Relaxed point defects in NiCa2La2O8 (P21/c)

Each is one defect in a periodic cell, named by the atoms that it adds and removes. Nearby atoms may have rearranged, and its site needn't be the most stable one. Unless it was free, the lattice is the bulk crystal's, which may come from another functional.

La in place of one Ni atom (Ca16La17Ni7O64, charge -2, atomic moments summing to 1 μB), loosely relaxed in r2SCAN:
104
Lattice="-3.8319 6.2121 8.5196 3.8319 6.2121 -8.5196 -12.628 0 0.0088" pbc="T T T"
O -4.171 6.054 -7.716
O 1.791 5.883 -7.525
Ca -6.158 6.904 -7.132
O -1.801 5.294 -7.001
Ca -0.033 6.934 -7.047
O -7.939 5.318 -6.65
La -3.143 6.753 -5.491
La -9.486 6.712 -5.342
O -4.79 4.756 -5.218
O 1.549 4.761 -5.127
O -0.873 6.804 -4.558
Ni -4.406 3.119 -4.257
Ni 1.912 3.12 -4.251
O -7.353 6.943 -4.219
O -1.578 5.564 -4.06
O -8.043 5.727 -3.672
O -6.128 3.271 -3.483
O 0.222 3.283 -3.486
O -6.127 9.495 -3.485
O 0.209 9.49 -3.517
O -10.384 7.684 -3.26
O -4.016 7.689 -3.291
La -5.695 5.681 -2.993
La 0.598 5.678 -2.946
Ca -8.197 2.458 -2.843
Ca -1.86 2.666 -2.781
Ca -8.213 8.702 -2.807
Ca -1.82 8.796 -2.757
O -3.725 10.282 -2.764
O -10 4.066 -2.739
O -3.746 4.095 -2.741
O -10.051 10.271 -2.733
O -0.739 7.143 -1.514
O -7.016 7.198 -1.454
Ca -8.84 5.614 -1.381
Ca -2.534 5.595 -1.356
La -5.067 2.583 -1.259
La -11.287 2.692 -1.295
La -5.09 8.762 -1.272
La -11.434 8.813 -1.234
O -0.574 4.326 -1.083
O -0.677 10.423 -1.076
O -6.702 4.581 -0.953
O -6.659 10.776 -0.945
O -4.628 6.348 -0.81
O -10.935 6.37 -0.788
O -9.035 2.589 -0.305
O -9.108 8.748 -0.288
O -2.851 2.425 -0.19
O -2.934 8.579 -0.169
Ni -6.324 0.013 0.004
La -0.068 0.112 0.024
Ni -12.632 6.229 0.022
Ni -6.318 6.222 0.005
O -9.682 3.87 0.155
O -9.767 10.013 0.208
O -3.518 3.685 0.312
O -3.593 9.848 0.306
O -8.006 6.097 0.825
O -1.705 6.083 0.82
O -5.99 1.674 0.95
O -5.934 7.863 0.962
O -11.92 2.089 1.126
O -12.058 8.12 1.115
La -7.547 3.679 1.283
La -1.201 3.664 1.278
La -1.324 9.779 1.307
La -7.565 9.863 1.269
Ca -10.102 6.848 1.384
Ca -3.797 6.855 1.396
O -5.617 5.247 1.46
O -11.901 5.314 1.55
O -8.917 2.154 2.768
O -2.583 2.17 2.76
Ca -10.819 3.637 2.768
Ca -4.422 3.752 2.827
O -8.895 8.355 2.754
O -2.635 8.395 2.761
Ca -10.788 9.787 2.781
Ca -4.43 10.007 2.859
La -13.252 6.781 2.986
La -6.936 6.765 3.005
O -8.625 4.754 3.299
O -2.251 4.755 3.299
O -12.851 2.949 3.548
O -6.513 2.946 3.494
O -12.859 9.168 3.515
O -6.509 9.18 3.491
O -4.583 6.701 3.676
O -11.071 6.888 4.088
O -5.284 5.488 4.21
Ni -8.237 3.114 4.263
Ni -1.921 3.115 4.271
O -11.776 5.649 4.588
O -14.184 7.692 5.169
O -7.862 7.7 5.22
La -3.175 5.716 5.394
La -9.504 5.693 5.501
O -4.782 7.095 6.61
O -10.841 7.158 7.012
Ca -12.627 5.537 7.064
Ca -6.509 5.491 7.16
O -14.503 6.527 7.562
O -8.478 6.396 7.724

La in place of one O atom (Ca16La17Ni8O63, charge +3), loosely relaxed in r2SCAN:
104
Lattice="-3.8319 6.2121 8.5196 3.8319 6.2121 -8.5196 -12.628 0 0.0088" pbc="T T T"
O 2.092 5.989 -7.709
O -4.192 6.096 -7.713
Ca -6.291 6.916 -7.163
O -8.116 5.232 -7.054
Ca 0.061 6.841 -7.097
O -1.785 5.279 -7.004
La -9.419 6.746 -5.547
La -3.161 6.697 -5.484
O -4.709 4.736 -5.19
O 1.565 4.756 -5.135
O -7.074 6.749 -4.686
O -0.926 6.832 -4.497
Ni -4.35 3.103 -4.252
Ni -10.697 3.125 -4.189
Ni -10.671 9.292 -4.232
O -7.801 5.557 -4.12
O -1.599 5.577 -3.992
O 0.186 3.262 -3.469
O 0.226 9.394 -3.483
O -6.042 3.285 -3.449
O -6.045 9.523 -3.376
O -4.005 7.67 -3.287
O -10.173 7.658 -3.235
La -5.57 5.696 -3.009
La 0.608 5.703 -3.02
Ca -1.907 2.399 -2.938
Ca -1.87 8.635 -2.873
Ca -8.142 2.611 -2.746
O -3.626 4.038 -2.747
Ca -8.157 9.019 -2.676
O -3.641 10.246 -2.736
O -10.047 10.318 -2.729
O -10.039 4.14 -2.528
Ca -8.762 6.096 -2.055
O -6.962 7.257 -1.58
La -11.565 2.285 -1.411
O -0.761 7.12 -1.444
La -5 2.611 -1.269
Ca -2.544 5.49 -1.319
La -11.415 8.887 -1.269
La -5.039 8.779 -1.235
O -6.856 4.564 -1.093
O -0.47 10.688 -0.96
O -6.739 10.839 -0.965
O -0.174 4.563 -0.854
O -4.672 6.299 -0.759
O -10.927 6.51 -0.814
O -9.07 8.727 -0.296
O -2.753 2.518 -0.235
O -9.454 2.473 -0.109
Ni -6.433 6.161 -0.076
O -2.902 8.608 -0.069
Ni -6.308 0.032 0.02
Ni -12.641 6.266 0.044
Ni -0.067 12.328 -0.027
La -10.118 4.55 0.062
O -3.46 3.739 0.302
O -9.9 9.76 0.433
O -3.6 9.845 0.44
O -8.277 5.934 0.606
O -1.664 6.012 0.85
O -12.325 1.593 0.887
O -6.056 7.766 0.926
O -5.863 1.653 1
O -12.328 7.879 0.978
La -7.441 3.411 1.259
La -1.217 3.603 1.307
La -1.273 9.816 1.317
La -7.534 9.887 1.27
O -5.768 5.17 1.405
Ca -3.837 6.851 1.422
Ca -10.075 7.357 1.35
O -11.754 5.285 1.547
O -2.562 2.118 2.788
O -8.962 2.23 2.767
Ca -4.433 3.7 2.82
O -8.898 8.404 2.814
La -7.022 6.679 2.943
O -2.571 8.377 2.855
Ca -4.439 9.978 2.866
Ca -10.746 10.077 2.936
La -13.255 6.753 3.089
Ca -10.768 3.807 3.177
O -8.577 4.729 3.296
O -2.275 4.69 3.311
O -6.49 9.116 3.437
O -6.517 2.909 3.463
O -12.798 2.96 3.529
O -12.814 9.193 3.568
O -4.685 6.739 3.812
O -11.075 6.855 4.153
Ni -8.204 3.116 4.279
O -5.365 5.481 4.281
O -11.741 5.596 4.653
O -7.824 7.654 5.206
O -14.123 7.661 5.261
La -3.243 5.58 5.443
La -9.433 5.745 5.572
O -4.65 7.023 6.941
Ca -12.676 5.804 7.082
O -10.805 7.259 7.071
Ca -6.415 5.495 7.179
O -14.843 6.23 7.676
O -8.434 6.39 7.752

La in place of one O atom (Ca16La17Ni8O63, charge +5, atomic moments summing to 1.8 μB), loosely relaxed in r2SCAN:
104
Lattice="-3.8319 6.2121 8.5196 3.8319 6.2121 -8.5196 -12.628 0 0.0088" pbc="T T T"
Ni -2.5 6.254 -8.445
O 2.083 6.113 -7.802
O -4.208 6.088 -7.661
Ca 0.02 6.858 -7.08
O -8.343 5.182 -7.043
O -1.797 5.28 -6.974
Ca -6.158 5.399 -6.922
La -3.165 6.783 -5.497
La -9.563 6.521 -5.379
O -4.812 4.558 -5.259
O 1.457 4.775 -5.253
O -6.997 6.608 -4.963
O -0.971 6.913 -4.458
O -7.634 5.367 -4.446
Ni 1.835 3.165 -4.284
O -1.665 5.675 -3.942
O 0.14 3.367 -3.481
O 0.329 9.424 -3.526
O -6.084 3.135 -3.394
O -6.153 9.598 -3.449
O -10.221 7.652 -3.321
O -4.052 7.759 -3.329
La -5.633 5.617 -3.056
La 0.569 5.789 -2.984
Ca -1.875 8.761 -2.856
Ca -1.902 2.499 -2.839
O -3.704 4.041 -2.786
O -10.047 4.149 -2.815
Ca -8.182 8.724 -2.787
O -9.946 10.284 -2.788
O -3.725 10.347 -2.77
Ca -8.247 2.48 -2.719
O -7.046 7.111 -1.621
La -11.466 2.711 -1.452
O -0.723 7.236 -1.457
O -7.042 1.028 -1.386
Ca -8.878 5.603 -1.408
Ca -2.554 5.629 -1.445
La -11.357 8.789 -1.281
La -5.109 8.78 -1.346
La -5.056 2.624 -1.212
O -0.461 10.666 -1.114
O -6.735 4.559 -1.027
O -0.409 4.629 -0.938
O -4.629 6.36 -0.864
O -6.714 10.842 -0.911
O -10.959 6.407 -0.802
O -10.95 0.461 -0.263
O -9.203 2.637 -0.285
O -2.774 2.551 -0.252
O -9.055 8.69 -0.323
O -2.894 8.71 -0.321
Ni -6.326 6.194 -0.08
Ni -0.018 6.269 0.02
Ni -0.084 12.305 -0.048
O -9.929 3.841 0.247
O -9.723 9.906 0.205
O -3.519 9.956 0.16
O -3.49 3.759 0.261
O -8.003 6.041 0.734
O -1.737 6.12 0.807
O -5.954 7.83 0.878
O -5.929 1.682 1.037
O -12.204 7.896 1.015
La -7.523 3.706 1.244
La -1.315 9.775 1.194
La -1.312 3.745 1.263
Ca -10.031 6.81 1.294
La -7.436 9.732 1.268
O -5.607 5.242 1.416
Ca -3.858 6.866 1.36
O -11.956 5.297 1.516
La -10.674 2.036 1.672
O -2.542 2.123 2.749
O -2.699 8.422 2.742
O -8.908 2.272 2.771
Ca -4.449 3.737 2.838
O -8.875 8.196 2.784
Ca -4.5 10.01 2.901
La -6.937 6.666 3.012
La -13.422 6.827 3.005
Ca -10.819 9.354 3.078
O -12.58 2.783 3.187
O -2.234 4.698 3.296
O -8.649 4.848 3.325
Ca -10.983 4.517 3.357
O -6.554 3.041 3.475
O -6.506 9.084 3.486
O -12.953 9.167 3.508
O -4.592 6.726 3.878
O -11.089 6.859 4.035
Ni -14.468 3.072 4.219
Ni -8.248 3.225 4.272
Ni -8.205 9.218 4.276
O -5.288 5.504 4.426
O -11.979 5.905 4.808
O -14.28 7.747 5.247
O -7.763 7.62 5.286
La -3.158 5.658 5.49
La -9.449 5.825 5.667
Ca -6.386 5.66 7.043
O -4.462 7.188 7.017
Ca -12.65 5.669 7.179
O -8.456 6.415 7.797

La in place of one O atom (Ca16La17Ni8O63, charge +2, atomic moments summing to 1 μB), loosely relaxed in r2SCAN:
104
Lattice="-3.8319 6.2121 8.5196 3.8319 6.2121 -8.5196 -12.628 0 0.0088" pbc="T T T"
O 2.095 5.996 -7.704
O -4.2 6.099 -7.723
Ca -6.291 6.92 -7.177
Ca 0.056 6.843 -7.093
O -8.112 5.245 -7.048
O -1.8 5.264 -7.04
La -9.433 6.743 -5.536
La -3.147 6.698 -5.505
O -4.704 4.74 -5.193
O 1.579 4.745 -5.142
O -7.062 6.739 -4.701
O -0.841 6.768 -4.679
Ni -4.344 3.113 -4.252
Ni -10.689 3.122 -4.193
O -1.527 5.529 -4.16
Ni -10.677 9.289 -4.226
Ni -4.364 9.321 -4.237
O -7.807 5.574 -4.102
O 0.189 3.248 -3.481
O 0.219 9.425 -3.506
O -6.036 3.299 -3.447
O -3.989 7.661 -3.29
O -6.031 9.501 -3.337
O -10.201 7.646 -3.226
La -5.569 5.706 -3.007
La 0.588 5.709 -3.014
Ca -1.897 2.406 -2.94
Ca -1.867 8.671 -2.91
Ca -8.144 2.606 -2.752
O -3.609 4.058 -2.749
O -10.06 10.307 -2.712
O -3.641 10.253 -2.735
O -10.042 4.123 -2.561
Ca -8.179 9.001 -2.639
Ca -8.778 6.047 -2
O -6.972 7.249 -1.573
O -0.798 7.165 -1.645
La -11.551 2.3 -1.422
La -4.991 2.615 -1.271
Ca -2.523 5.548 -1.309
La -11.458 8.848 -1.286
La -5.032 8.783 -1.219
O -6.826 4.567 -1.087
O -0.466 10.701 -0.958
O -6.756 10.838 -0.974
O -0.173 4.535 -0.838
O -4.671 6.315 -0.751
O -10.909 6.5 -0.808
O -9.077 8.727 -0.299
O -2.767 2.505 -0.206
O -9.454 2.504 -0.107
Ni -6.431 6.163 -0.069
O -2.894 8.619 -0.066
Ni -6.317 0.032 0.008
Ni -0.045 6.292 0.013
Ni -0.065 12.34 -0.023
La -10.221 4.569 0.165
O -3.468 3.735 0.317
O -9.918 9.75 0.43
O -3.59 9.861 0.436
O -8.277 5.923 0.615
O -12.317 1.602 0.895
O -1.698 6.019 0.867
O -6.065 7.772 0.932
O -5.871 1.653 0.985
O -12.323 7.897 0.991
La -7.461 3.417 1.234
La -1.201 3.627 1.312
Ca -10.086 7.377 1.343
La -1.259 9.813 1.326
La -7.544 9.891 1.265
O -5.77 5.176 1.413
Ca -3.822 6.86 1.44
O -11.692 5.172 1.726
O -2.558 2.131 2.782
O -8.952 2.212 2.773
Ca -4.425 3.708 2.803
O -8.905 8.408 2.82
O -2.563 8.371 2.846
La -7.028 6.68 2.945
Ca -4.43 9.989 2.855
Ca -10.749 10.095 2.942
La -13.23 6.737 3.072
Ca -10.769 3.715 3.223
O -8.582 4.715 3.31
O -2.261 4.695 3.318
O -6.518 2.91 3.441
O -6.49 9.116 3.431
O -12.806 2.928 3.563
O -12.803 9.196 3.569
O -4.7 6.751 3.826
O -11.097 6.877 4.22
O -5.372 5.486 4.291
O -11.752 5.613 4.714
O -7.821 7.663 5.209
O -14.116 7.65 5.258
La -3.234 5.591 5.446
La -9.438 5.742 5.572
O -4.649 7.032 6.947
Ca -12.683 5.811 7.065
O -10.806 7.27 7.071
Ca -6.414 5.498 7.19
O -14.84 6.245 7.682
O -8.441 6.386 7.744

La in place of one O atom (Ca16La17Ni8O63, charge +4, atomic moments summing to 0.9 μB), relaxed in r2SCAN:
104
Lattice="-3.8319 6.2121 8.5196 3.8319 6.2121 -8.5196 -12.628 0 0.0088" pbc="T T T"
O 2.079 6.09 -7.751
O -4.212 6.105 -7.663
Ca 0.035 6.874 -7.091
O -8.33 5.189 -7.036
O -1.805 5.302 -6.962
Ca -6.154 5.379 -6.95
La -3.164 6.798 -5.497
La -9.57 6.517 -5.402
O -4.816 4.568 -5.273
O 1.456 4.765 -5.236
O -6.992 6.602 -4.964
O -7.644 5.373 -4.434
O -0.972 6.917 -4.447
Ni 1.837 3.157 -4.279
O -1.667 5.675 -3.938
O 0.138 3.352 -3.479
O 0.331 9.429 -3.524
O -6.088 3.145 -3.402
O -6.149 9.615 -3.434
O -10.226 7.651 -3.325
O -4.054 7.769 -3.327
La -5.637 5.63 -3.062
La 0.573 5.775 -2.98
Ca -1.91 2.493 -2.825
O -3.709 4.047 -2.79
O -10.05 4.138 -2.801
Ca -8.179 8.721 -2.797
Ca -1.876 8.773 -2.816
O -9.939 10.275 -2.788
O -3.724 10.354 -2.762
Ca -8.246 2.489 -2.714
O -7.061 7.11 -1.622
La -11.47 2.685 -1.454
O -0.714 7.22 -1.463
O -7.045 1.038 -1.391
Ca -8.887 5.603 -1.406
Ca -2.557 5.619 -1.429
La -11.363 8.794 -1.276
La -5.093 8.788 -1.326
La -5.056 2.639 -1.205
O -0.475 10.64 -1.129
O -6.748 4.559 -1.025
O -0.403 4.618 -0.938
O -4.644 6.361 -0.875
O -6.716 10.858 -0.902
O -10.957 6.407 -0.8
O -10.895 0.411 -0.335
O -9.201 2.647 -0.28
O -2.784 2.557 -0.258
O -9.045 8.681 -0.321
O -2.894 8.679 -0.311
Ni -6.337 6.196 -0.083
Ni -0.014 6.261 0.022
Ni -0.074 12.328 -0.035
Ni -6.334 0.058 0.078
O -9.713 9.898 0.202
O -3.549 9.948 0.183
O -9.949 3.832 0.265
O -3.497 3.786 0.26
O -8.014 6.04 0.74
O -1.73 6.11 0.813
O -5.967 7.829 0.881
O -5.931 1.702 1.036
O -12.204 7.897 1.01
La -1.337 9.793 1.171
La -7.524 3.71 1.254
La -1.316 3.735 1.251
Ca -10.038 6.819 1.302
Ca -3.846 6.893 1.336
La -7.421 9.746 1.258
O -5.615 5.254 1.417
O -11.954 5.299 1.519
La -10.659 1.967 1.63
O -2.692 8.413 2.75
O -2.547 2.134 2.751
O -8.93 2.292 2.779
Ca -4.446 3.753 2.837
O -8.878 8.216 2.772
Ca -4.487 10.004 2.879
La -6.934 6.675 3.02
La -13.421 6.825 3
O -12.549 2.763 3.14
Ca -10.834 9.364 3.074
Ca -10.954 4.483 3.323
O -2.227 4.694 3.299
O -8.633 4.863 3.335
O -6.554 3.046 3.481
O -6.505 9.091 3.483
O -12.951 9.161 3.515
O -4.58 6.719 3.873
O -11.08 6.846 4.016
Ni -14.473 3.071 4.219
Ni -8.248 3.235 4.281
Ni -8.21 9.23 4.269
O -5.287 5.501 4.419
O -11.962 5.882 4.783
O -7.776 7.634 5.277
O -14.269 7.734 5.251
La -3.165 5.648 5.516
La -9.451 5.826 5.665
O -4.466 7.198 7.021
Ca -6.391 5.615 7.126
Ca -12.653 5.681 7.161
O -8.464 6.433 7.796

Ni in place of one Ca atom (Ca15La16Ni9O64, charge +2, atomic moments summing to 1.9 μB), loosely relaxed in r2SCAN:
104
Lattice="-3.8319 6.2121 8.5196 3.8319 6.2121 -8.5196 -12.628 0 0.0088" pbc="T T T"
Ni -8.648 6.235 -8.435
O -4.388 6.114 -7.762
O 2.238 6.164 -7.725
Ca 0.042 6.837 -7.099
O -8.112 5.226 -6.961
O -1.889 5.261 -7.02
La -3.282 6.711 -5.569
La -9.393 6.729 -5.499
O 1.514 4.785 -5.256
O -4.737 4.696 -5.166
O -0.968 6.828 -4.548
O -7.3 6.867 -4.237
Ni 1.891 9.297 -4.242
O -1.645 5.615 -4.018
O -7.956 5.629 -3.821
O -6.107 3.265 -3.463
O 0.192 3.306 -3.51
O -6.133 9.461 -3.509
O 0.176 9.465 -3.448
O -10.341 7.669 -3.283
O -4.081 7.689 -3.328
La 0.647 5.717 -3.03
Ca -1.85 2.441 -2.856
Ca -8.191 2.453 -2.909
La -5.618 5.666 -2.93
Ca -1.898 8.595 -2.877
O -10.023 4.066 -2.785
Ca -8.201 8.701 -2.801
O -3.732 10.256 -2.825
O -3.679 4.01 -2.725
O -10.043 10.255 -2.732
O -0.725 7.108 -1.506
O -6.986 7.17 -1.451
Ca -2.533 5.52 -1.363
Ca -8.835 5.593 -1.391
La -5.067 2.556 -1.259
La -11.379 2.665 -1.3
La -11.404 8.76 -1.241
La -5.06 8.801 -1.238
O -0.397 4.523 -0.951
O -6.667 4.584 -0.92
O -6.746 10.773 -0.948
O -0.272 10.881 -0.91
O -10.94 6.332 -0.787
O -4.58 6.397 -0.757
O -2.717 8.809 -0.416
O -9.118 2.49 -0.301
O -9.149 8.642 -0.253
O -2.842 2.433 -0.191
Ni -6.371 0.018 -0.009
Ni -6.293 6.229 0.038
Ni -0.009 6.167 0.001
O -3.404 10.055 0.085
O -9.72 3.766 0.159
O -3.531 3.677 0.308
O -9.83 9.869 0.271
O -1.718 5.995 0.806
O -8.002 6.059 0.821
Ni -9.854 0.994 0.908
O -5.962 1.631 0.949
O -12.268 7.814 0.959
O -5.905 7.877 0.993
O -11.746 1.648 1.084
La -7.529 3.646 1.252
La -1.278 3.616 1.284
La -7.596 9.8 1.267
La -1.244 9.868 1.257
Ca -10.108 6.813 1.415
Ca -3.787 6.816 1.438
O -11.932 5.222 1.52
O -5.594 5.271 1.554
O -9.063 1.963 2.396
Ca -10.773 3.514 2.709
O -2.642 8.399 2.712
O -2.623 2.13 2.782
O -8.937 8.34 2.783
Ca -10.704 10.008 2.812
Ca -4.486 9.965 2.848
Ca -4.457 3.709 2.876
La -13.32 6.739 2.977
La -6.98 6.718 3.032
O -8.663 4.686 3.267
O -2.335 4.735 3.307
O -12.868 2.935 3.487
O -6.597 2.925 3.452
O -6.529 9.122 3.49
O -12.842 9.179 3.453
O -11.112 6.846 4.065
O -4.743 6.841 4.087
Ni -1.935 9.343 4.222
Ni -8.262 3.115 4.271
Ni -8.224 9.289 4.286
O -5.421 5.613 4.629
O -11.834 5.672 4.622
O -14.209 7.694 5.194
O -7.845 7.627 5.251
La -9.524 5.677 5.508
La -3.136 5.689 5.524
O -10.86 7.163 7.005
Ca -12.655 5.525 7.085
Ca -6.309 5.614 7.133
O -4.377 7.22 7.078
O -8.484 6.33 7.75
O -14.559 6.433 7.922

Ni in place of one Ca atom (Ca15La16Ni9O64, charge -2, atomic moments summing to 1.9 μB), relaxed in r2SCAN:
104
Lattice="-3.8319 6.2121 8.5196 3.8319 6.2121 -8.5196 -12.628 0 0.0088" pbc="T T T"
Ni -8.71 6.198 -8.463
O -4.381 6.13 -7.778
O 2.177 6.124 -7.708
Ca 0.021 6.822 -7.085
O -8.134 5.221 -6.964
O -1.907 5.293 -7.005
La -3.227 6.774 -5.555
La -9.324 6.749 -5.512
O -4.729 4.724 -5.17
O 1.536 4.764 -5.23
O -0.91 6.808 -4.588
Ni 1.901 9.299 -4.274
O -7.316 6.912 -4.191
Ni -4.392 9.35 -4.21
O -1.588 5.563 -4.076
O -7.959 5.605 -3.818
O -6.095 3.288 -3.455
O 0.194 3.287 -3.498
O -6.117 9.437 -3.527
O 0.184 9.439 -3.533
O -4.009 7.643 -3.29
O -10.337 7.667 -3.304
La -5.629 5.69 -2.957
La 0.647 5.703 -3.049
Ca -8.16 2.433 -2.913
Ca -1.851 2.424 -2.877
O -10.024 4.039 -2.772
Ca -8.16 8.758 -2.771
Ca -1.897 8.754 -2.82
O -3.665 4.012 -2.738
O -10.069 10.259 -2.732
O -3.687 10.329 -2.592
O -0.738 7.125 -1.517
O -6.997 7.151 -1.455
Ca -2.538 5.544 -1.401
Ca -8.824 5.584 -1.434
La -11.375 2.62 -1.287
La -11.421 8.759 -1.265
La -5.076 8.807 -1.255
La -5.051 2.557 -1.233
O -6.907 10.536 -1.071
O -0.488 10.597 -1.068
O -0.39 4.537 -0.966
O -6.664 4.574 -0.925
O -10.94 6.331 -0.804
O -4.596 6.369 -0.761
O -9.067 2.5 -0.382
O -2.764 2.469 -0.273
O -9.23 8.59 -0.16
O -2.913 8.665 -0.101
Ni -6.386 0.054 0
Ni -6.304 6.221 0.032
Ni -0.008 6.178 -0.007
O -9.662 3.792 0.059
O -3.408 3.751 0.19
O -9.882 9.864 0.313
O -3.576 9.925 0.399
O -1.709 6.006 0.803
O -8.014 6.063 0.806
Ni -9.845 1.033 0.875
O -12.269 7.812 0.953
O -5.945 7.865 0.984
O -5.772 1.897 1.088
O -11.634 1.848 1.151
La -7.61 9.842 1.227
La -7.525 3.649 1.277
La -1.221 3.622 1.273
La -1.254 9.866 1.25
Ca -10.102 6.829 1.42
Ca -3.788 6.862 1.422
O -11.915 5.236 1.511
O -5.592 5.284 1.551
O -9.035 1.932 2.308
O -2.573 2.133 2.731
Ca -10.73 3.48 2.723
Ca -4.477 3.623 2.769
O -8.947 8.372 2.772
O -2.623 8.369 2.755
Ca -4.486 9.983 2.833
Ca -10.715 10.055 2.835
La -13.301 6.728 3.004
La -7.001 6.725 3.017
O -8.67 4.733 3.261
O -2.331 4.732 3.283
O -12.845 2.963 3.493
O -6.564 2.966 3.501
O -6.526 9.121 3.466
O -12.832 9.153 3.452
O -4.744 6.846 4.054
O -11.096 6.863 4.086
Ni -1.926 9.319 4.239
Ni -8.221 9.303 4.277
O -5.452 5.624 4.591
O -11.832 5.672 4.644
O -7.852 7.637 5.232
O -14.196 7.662 5.21
La -9.52 5.62 5.541
La -3.211 5.633 5.535
O -10.849 7.172 6.993
O -4.423 7.182 7.042
Ca -12.662 5.555 7.068
Ca -6.348 5.628 7.161
O -8.481 6.355 7.765
O -14.605 6.423 7.899

Ni in place of one Ca atom (Ca15La16Ni9O64, charge -4, atomic moments summing to 3.9 μB), relaxed in r2SCAN:
104
Lattice="-3.8319 6.2121 8.5196 3.8319 6.2121 -8.5196 -12.628 0 0.0088" pbc="T T T"
O -4.299 6.002 -7.719
O 2.24 6.103 -7.675
Ni -6.207 6.969 -7.435
Ca 0.039 6.818 -7.076
O -1.828 5.234 -7
O -7.866 5.444 -6.975
La -3.254 6.756 -5.59
La -9.361 6.78 -5.439
O 1.503 4.792 -5.258
O -4.744 4.695 -5.159
O -0.947 6.83 -4.566
Ni -4.441 9.31 -4.263
O -7.298 6.913 -4.192
Ni 1.889 9.287 -4.233
O -1.627 5.58 -4.064
O -7.878 5.559 -3.887
O 0.197 3.263 -3.545
O -6.133 9.422 -3.525
O 0.157 9.457 -3.464
O -6.119 3.252 -3.447
O -4.013 7.573 -3.289
O -10.201 7.449 -3.154
La 0.622 5.682 -3.015
Ca -8.192 2.423 -2.887
La -5.621 5.67 -2.949
Ca -1.916 8.648 -2.896
Ca -1.84 2.507 -2.767
O -10.055 4.065 -2.808
O -3.705 4.002 -2.703
Ca -8.17 8.74 -2.739
O -10.057 10.247 -2.704
O -3.704 10.303 -2.661
O -0.715 7.132 -1.551
Ca -8.854 5.636 -1.488
Ca -2.518 5.564 -1.403
O -6.946 7.16 -1.441
La -11.366 2.632 -1.289
La -5.014 8.782 -1.251
La -5.095 2.518 -1.213
La -11.383 8.716 -1.244
O -0.569 4.289 -1.094
O -6.86 10.489 -1.068
O -6.643 4.6 -0.904
O -0.262 10.838 -0.882
O -10.94 6.292 -0.765
O -4.553 6.375 -0.705
O -8.974 2.617 -0.526
O -2.683 8.801 -0.321
O -2.876 2.411 -0.182
O -9.187 8.597 -0.187
Ni -12.517 0.064 0.048
O -9.684 3.833 0.003
Ni -0.001 6.172 -0.008
Ni -6.348 12.395 0.008
Ni -6.276 6.227 0.058
O -3.493 3.72 0.238
O -3.421 10.002 0.228
O -9.795 9.903 0.252
O -7.995 6.09 0.801
O -1.694 6.05 0.756
O -12.053 1.727 0.995
O -5.867 7.873 1.036
O -5.804 1.843 1.087
O -12.105 8.047 1.08
La -7.576 9.81 1.248
La -7.593 3.638 1.262
La -1.286 3.651 1.27
La -1.187 9.888 1.275
Ca -10.108 6.779 1.43
O -11.926 5.205 1.547
Ca -3.743 6.692 1.545
O -5.623 5.262 1.589
O -9.079 1.968 2.374
O -2.612 8.398 2.685
O -2.609 2.138 2.755
Ca -10.772 3.508 2.763
Ca -4.479 3.62 2.798
O -8.935 8.345 2.784
Ca -4.481 9.922 2.825
Ca -10.709 9.978 2.798
La -13.282 6.764 2.947
La -7.003 6.71 3.056
O -8.754 4.783 3.217
O -2.543 5.019 3.15
O -12.861 2.961 3.504
O -6.602 2.955 3.471
O -6.531 9.121 3.513
O -12.837 9.223 3.468
O -11.119 6.864 4.123
O -4.831 6.903 4.171
Ni -1.935 9.343 4.209
Ni -8.232 9.284 4.302
O -5.468 5.626 4.658
O -11.869 5.668 4.655
O -14.203 7.694 5.158
O -7.864 7.631 5.263
La -9.537 5.595 5.538
La -3.157 5.658 5.477
O -10.859 7.109 7.013
O -4.462 7.16 7.046
Ca -6.341 5.566 7.148
Ca -12.669 5.517 7.15
O -8.449 6.323 7.75
O -14.645 6.459 7.8
